Relaxed crystal structures

MnThTe3 (Cmcm), relaxed in r2SCAN:
{"group": "Cmcm", "cell": {"a": 4.309, "b": 13.883, "c": 10.043}, "sites": [["Th", "4c", 0, 0.7503, 0.25], ["Mn", "4a", 0, 0, 0], ["Te", "4c", 0, 0.0821, 0.25], ["Te", "8f", 0, 0.3558, 0.0566]]}

NiThTe3 (Cmcm), relaxed in r2SCAN:
{"group": "Cmcm", "cell": {"a": 4.275, "b": 12.239, "c": 10.145}, "sites": [["Th", "4c", 0, 0.7722, 0.25], ["Ni", "4a", 0, 0, 0], ["Te", "4c", 0, 0.0731, 0.25], ["Te", "8f", 0, 0.361, 0.0363]]}

YTiS3 (Cmcm), relaxed in r2SCAN:
{"group": "Cmcm", "cell": {"a": 3.658, "b": 11.774, "c": 8.995}, "sites": [["Y", "4c", 0, 0.751, 0.25], ["Ti", "4a", 0, 0, 0], ["S", "4c", 0, 0.0801, 0.25], ["S", "8f", 0, 0.361, 0.0572]]}

MnFeAlB2 (Cmcm), relaxed in r2SCAN:
{"group": "Cmcm", "cell": {"a": 2.936, "b": 11.062, "c": 5.663}, "sites": [["Al", "4a", 0, 0, 0], ["Fe", "4c", 0, 0.355, 0.25], ["Mn", "4c", 0, 0.6474, 0.25], ["B", "8f", 0, 0.2067, 0.001]]}

MnCoAlB2 (Cmcm), relaxed in r2SCAN:
{"group": "Cmcm", "cell": {"a": 2.907, "b": 10.973, "c": 5.766}, "sites": [["Al", "4a", 0, 0, 0], ["Co", "4c", 0, 0.3572, 0.25], ["Mn", "4c", 0, 0.6485, 0.25], ["B", "8f", 0, 0.207, 0.0015]]}

CrFeAlB2 (Cmcm), relaxed in r2SCAN:
{"group": "Cmcm", "cell": {"a": 2.912, "b": 10.916, "c": 5.817}, "sites": [["Al", "4a", 0, 0, 0], ["Fe", "4c", 0, 0.3546, 0.25], ["Cr", "4c", 0, 0.6468, 0.25], ["B", "8f", 0, 0.2073, 0.0009]]}

LaTiSe3 (Cmcm), relaxed in r2SCAN:
{"group": "Cmcm", "cell": {"a": 4.004, "b": 12.434, "c": 9.594}, "sites": [["La", "4c", 0, 0.7526, 0.25], ["Ti", "4a", 0, 0, 0], ["Se", "4c", 0, 0.0701, 0.25], ["Se", "8f", 0, 0.3642, 0.0526]]}

CoThTe3 (Cmcm), relaxed in r2SCAN:
{"group": "Cmcm", "cell": {"a": 4.27, "b": 11.931, "c": 10.143}, "sites": [["Th", "4c", 0, 0.783, 0.25], ["Co", "4a", 0, 0, 0], ["Te", "4c", 0, 0.0754, 0.25], ["Te", "8f", 0, 0.3621, 0.0311]]}

CoThS3 (Cmcm), relaxed in r2SCAN:
{"group": "Cmcm", "cell": {"a": 3.882, "b": 11.579, "c": 8.778}, "sites": [["Th", "4c", 0, 0.7551, 0.25], ["Co", "4a", 0, 0, 0], ["S", "4c", 0, 0.0751, 0.25], ["S", "8f", 0, 0.3617, 0.0532]]}
